Relaxed crystal structures

BaCu2SiS4 (I-42m), relaxed in r2SCAN+rVV10:
{"group": "I-42m", "cell": {"a": 6.286, "c": 8.28}, "sites": [["Ba", "2a", 0, 0, 0], ["Cu", "4d", 0, 0.5, 0.25], ["Si", "2b", 0, 0, 0.5], ["S", "8i", 0.1905, 0.1905, 0.6557]]}

CsAgCu2Cl4 (I222), relaxed in r2SCAN+rVV10:
{"group": "I222", "cell": {"a": 6.465, "b": 8.04, "c": 8.448}, "sites": [["Cs", "2a", 0, 0, 0], ["Ag", "2c", 0, 0, 0.5], ["Cu", "4j", 0, 0.5, 0.154], ["Cl", "8k", 0.2484, 0.3287, 0.823]]}

RbAu2AsS4 (I222), relaxed in r2SCAN+rVV10:
{"group": "I222", "cell": {"a": 6.211, "b": 7.913, "c": 8.528}, "sites": [["Rb", "2a", 0, 0, 0], ["Au", "4j", 0, 0.5, 0.1733], ["As", "2c", 0, 0, 0.5], ["S", "8k", 0.1943, 0.1657, 0.6528]]}
